Relaxed structures from a DFT study of the aqueous oxidation of the Ge-H bond of Ge(SiH3)F2-H (a cluster model of SiGe) by HO2⁻; 3 further explicit waters, multistep oxidation

They can include metastable forms and fragments. Learned potentials proposed many of the starting structures.

The reactants' complex (2 F, 1 Ge, 11 H, 5 O and 1 Si atoms, charge -1, singlet), relaxed in B3LYP-D4 in a continuum of water:
20
pbc="F F F"
F -1.743 3.122 0.587
Ge -1.554 1.4 0.012
F -3.27 1.225 -0.566
Si -0.212 1.55 -1.946
H -1.58 0.643 1.335
O 0.958 -1.129 0.724
O 0.493 -1.55 2.046
O 2.86 -2.849 0.122
O -1.204 -1.151 -0.738
O 1.054 1.485 0.898
H 0.32 2.931 -2.034
H 0.893 0.571 -1.892
H -1.086 1.277 -3.113
H -0.295 -0.995 2.186
H 2.408 -3.624 -0.242
H 2.121 -2.205 0.353
H -1.876 -1.658 -0.258
H -0.358 -1.229 -0.18
H 1.094 0.474 0.871
H 0.978 1.712 1.837

The products' complex (2 F, 1 Ge, 11 H, 5 O and 1 Si atoms, charge -1, singlet), relaxed in B3LYP-D4 in a continuum of water:
20
pbc="F F F"
F -0.898 -0.894 -0.567
Ge 0.903 -0.262 -0.772
F 2.653 0.502 -0.853
Si 1.263 -1.898 -2.475
H 2.065 -0.372 1.236
O 1.15 -0.598 1.004
O -0.551 0.753 2.75
O 0.19 1.386 -1.097
O -2.419 -1.103 1.68
O -1.412 2.553 0.79
H 2.632 -1.806 -3.037
H 1.055 -3.238 -1.874
H 0.263 -1.679 -3.549
H -0.885 1.461 2.153
H 0.913 2.012 -1.264
H -0.873 2.127 0.077
H -1.928 -1.093 0.829
H 0.101 0.276 2.185
H -1.888 -0.486 2.227
H -2.332 2.357 0.557

An intermediate (2 F, 1 Ge, 11 H, 5 O and 1 Si atoms, charge -1, singlet), relaxed in B3LYP-D4 in a continuum of water:
20
pbc="F F F"
F -2.092 1.147 0.056
Ge -0.596 0.139 0.827
F 0.962 -0.934 1.366
Si -1.669 -0.341 2.906
H 0.348 1.3 0.494
O 0.973 -1.085 -2.462
O 1.446 0.274 -2.355
O -0.843 -1.098 -0.515
O 2.954 -0.042 -0.153
O -0.906 1.913 -2.33
H -0.871 0.255 4.008
H -3.049 0.203 2.952
H -1.713 -1.814 3.084
H 2.281 -0.426 0.462
H -1.685 -0.905 -0.957
H 0.276 -1.125 -1.744
H 3.613 -0.742 -0.279
H 2.056 0.224 -1.564
H -1.391 1.692 -1.508
H -0.094 1.366 -2.289

An intermediate (2 F, 1 Ge, 11 H, 5 O and 1 Si atoms, charge -1, singlet), relaxed in B3LYP-D4 in a continuum of water:
20
pbc="F F F"
F 2.179 -0.809 2.653
Ge 0.499 -0.881 1.746
F -1.323 -0.983 0.845
Si 1.237 -2.355 0.025
H -0.263 -1.042 3.066
O 0.578 0.934 1.314
O 1.696 1.151 0.414
O 0.512 1.229 -1.996
O -1.546 2.559 0.527
O -1.955 0.347 -1.283
H 0.828 -1.802 -1.288
H 0.578 -3.672 0.221
H 2.709 -2.541 0.051
H 1.249 1.199 -0.48
H -0.409 0.903 -1.825
H 0.402 2.151 -2.273
H -1.919 2.007 -0.185
H -0.792 2.015 0.845
H -2.509 -0.179 -1.878
H -1.751 -0.233 -0.498
